Relaxed surfaces of Pd2Mn3SnRh4In2 (Pmmn)

Miller indices refer to the conventional cell with roughly a = 6.3 Å, b = 4.5 Å, c = 13.4 Å. A slab's termination, or an adsorbate's site, needn't be the most stable one. Unless it was free, the lattice is the bulk crystal's, which may come from another functional.

A (001) slab (4 In, 6 Mn, 4 Pd, 8 Rh and 2 Sn atoms, net moment 27.2 μB), relaxed in RPBE:
24
Lattice="4.5233 0 0 0 6.3813 0 0 0 25.6572" pbc="T T F"
Sn 3.392 4.786 7.083
Mn 3.392 1.595 7.283
Pd 1.131 3.263 7.311
Pd 1.131 6.309 7.311
Rh 3.392 3.211 9.409
Rh 3.392 6.36 9.409
In 1.131 1.595 9.513
Mn 1.131 4.786 9.544
Mn 3.392 1.595 11.7
Rh 1.131 3.195 11.724
In 3.392 4.786 11.695
Rh 1.131 6.377 11.724
Rh 3.392 0.004 13.933
Rh 3.392 3.186 13.933
In 1.131 1.595 13.962
Mn 1.131 4.786 13.957
Mn 3.392 1.595 16.113
In 3.392 4.786 16.145
Rh 1.131 0.021 16.248
Rh 1.131 3.17 16.248
Pd 3.392 0.072 18.346
Pd 3.392 3.118 18.346
Mn 1.131 4.786 18.374
Sn 1.131 1.595 18.574

A (001) slab with O added as an adsorbate (8 In, 12 Mn, 1 O, 8 Pd, 16 Rh and 4 Sn atoms, net moment 53.1 μB), relaxed in RPBE with the first 24 atoms held:
49
Lattice="4.5233 6.3813 0 -4.5233 6.3813 0 0 0 25.6572" pbc="T T F"
Sn -1.131 4.786 5.833
Sn 3.392 4.786 5.833
Mn -1.131 1.595 6.033
Mn -1.131 7.977 6.033
Pd 1.131 3.263 6.061
Pd -3.392 6.309 6.061
Pd 1.131 6.309 6.061
Pd 1.131 9.644 6.061
Rh -1.131 3.211 8.159
Rh -1.131 6.36 8.159
Rh 3.392 6.36 8.159
Rh -1.131 9.593 8.159
In 1.131 1.595 8.263
Mn -3.392 4.786 8.294
Mn 1.131 4.786 8.294
In 1.131 7.977 8.263
In -1.131 4.786 10.445
In 3.392 4.786 10.445
Mn -1.131 1.595 10.45
Rh 1.131 3.195 10.474
Rh -3.392 6.377 10.474
Rh 1.131 6.377 10.474
Mn -1.131 7.977 10.45
Rh 1.131 9.576 10.474
In 1.137 1.603 12.711
Rh -1.129 3.184 12.691
Mn -3.387 4.786 12.692
Mn 1.139 4.786 12.706
Rh -1.129 6.388 12.691
Rh 3.402 6.388 12.682
In 1.137 7.969 12.711
Rh -1.121 9.565 12.682
Mn -1.115 1.59 14.879
In -1.109 4.786 14.895
Mn -1.115 7.982 14.878
In -1.128 11.168 14.891
Rh 1.145 3.168 15.002
Rh -3.385 6.384 14.967
Rh 1.145 6.404 15.003
Rh 1.138 9.57 14.967
Pd -1.114 3.131 17.093
Mn -3.362 4.786 17.1
Mn 1.12 4.785 17.148
Pd -1.113 6.441 17.093
Pd 3.394 6.451 17.12
Pd -1.129 9.503 17.119
Sn -3.397 7.929 17.268
Sn 1.127 8.024 17.268
O 2.34 4.786 18.372

A (001) slab with CO added as an adsorbate (1 C, 8 In, 12 Mn, 1 O, 8 Pd, 16 Rh and 4 Sn atoms, net moment 54.4 μB), relaxed in RPBE with the first 24 atoms held:
50
Lattice="4.5233 6.3813 0 -4.5233 6.3813 0 0 0 25.6572" pbc="T T F"
Sn -1.131 4.786 5.833
Sn 3.392 4.786 5.833
Mn -1.131 1.595 6.033
Mn -1.131 7.977 6.033
Pd 1.131 3.263 6.061
Pd -3.392 6.309 6.061
Pd 1.131 6.309 6.061
Pd 1.131 9.644 6.061
Rh -1.131 3.211 8.159
Rh -1.131 6.36 8.159
Rh 3.392 6.36 8.159
Rh -1.131 9.593 8.159
In 1.131 1.595 8.263
Mn -3.392 4.786 8.294
Mn 1.131 4.786 8.294
In 1.131 7.977 8.263
In -1.131 4.786 10.445
In 3.392 4.786 10.445
Mn -1.131 1.595 10.45
Rh 1.131 3.195 10.474
Rh -3.392 6.377 10.474
Rh 1.131 6.377 10.474
Mn -1.131 7.977 10.45
Rh 1.131 9.576 10.474
In 1.127 1.596 12.71
Rh -1.134 3.185 12.697
Mn -3.393 4.786 12.701
Mn 1.124 4.786 12.702
Rh -1.134 6.387 12.697
Rh 3.389 6.39 12.675
In 1.127 7.976 12.71
Rh -1.134 9.563 12.675
In -1.139 4.786 14.911
In 3.383 4.786 14.87
Mn 3.384 7.943 14.875
Mn -1.139 8.011 14.876
Rh 1.128 3.171 14.993
Rh -3.408 6.401 14.99
Rh 1.128 6.402 14.993
Rh 1.116 9.553 14.99
Pd -1.149 3.045 17.081
Mn -3.305 4.785 17.115
Mn 1.007 4.786 17.12
Pd -1.149 6.526 17.081
Sn 1.112 1.593 17.283
Pd 3.368 6.254 17.253
Sn 1.11 7.98 17.283
Pd -1.155 9.701 17.252
C 3.386 4.796 18.762
O 3.395 4.792 19.937

A (001) slab (8 In, 12 Mn, 8 Pd, 16 Rh and 4 Sn atoms, net moment 54.4 μB), relaxed in RPBE with the first 24 atoms held:
48
Lattice="4.5233 6.3813 0 -4.5233 6.3813 0 0 0 25.6572" pbc="T T F"
Sn -1.131 4.786 5.833
Sn 3.392 4.786 5.833
Mn -1.131 1.595 6.033
Mn -1.131 7.977 6.033
Pd 1.131 3.263 6.061
Pd -3.392 6.309 6.061
Pd 1.131 6.309 6.061
Pd 1.131 9.644 6.061
Rh -1.131 3.211 8.159
Rh -1.131 6.36 8.159
Rh 3.392 6.36 8.159
Rh -1.131 9.593 8.159
In 1.131 1.595 8.263
Mn -3.392 4.786 8.294
Mn 1.131 4.786 8.294
In 1.131 7.977 8.263
In -1.131 4.786 10.445
In 3.392 4.786 10.445
Mn -1.131 1.595 10.45
Rh 1.131 3.195 10.474
Rh -3.392 6.377 10.474
Rh 1.131 6.377 10.474
Mn -1.131 7.977 10.45
Rh 1.131 9.576 10.474
In 1.131 1.596 12.712
Rh -1.131 3.187 12.685
Mn -3.393 4.786 12.706
Mn 1.131 4.786 12.707
Rh -1.13 6.385 12.685
Rh 3.393 6.386 12.686
In 1.131 7.976 12.712
Rh -1.13 9.568 12.686
Mn -1.131 1.597 14.861
In -1.13 4.786 14.9
In 3.393 4.786 14.898
Mn -1.131 7.975 14.862
Rh 1.13 3.172 15.002
Rh -3.392 6.4 15.002
Rh 1.13 6.401 15.003
Rh 1.132 9.554 15.001
Pd -1.129 3.116 17.105
Mn 1.133 4.786 17.126
Pd -1.129 6.455 17.106
Pd 3.394 6.463 17.09
Pd -1.129 9.493 17.089
Mn 1.13 11.167 17.126
Sn -3.389 7.978 17.319
Sn 1.133 7.976 17.319
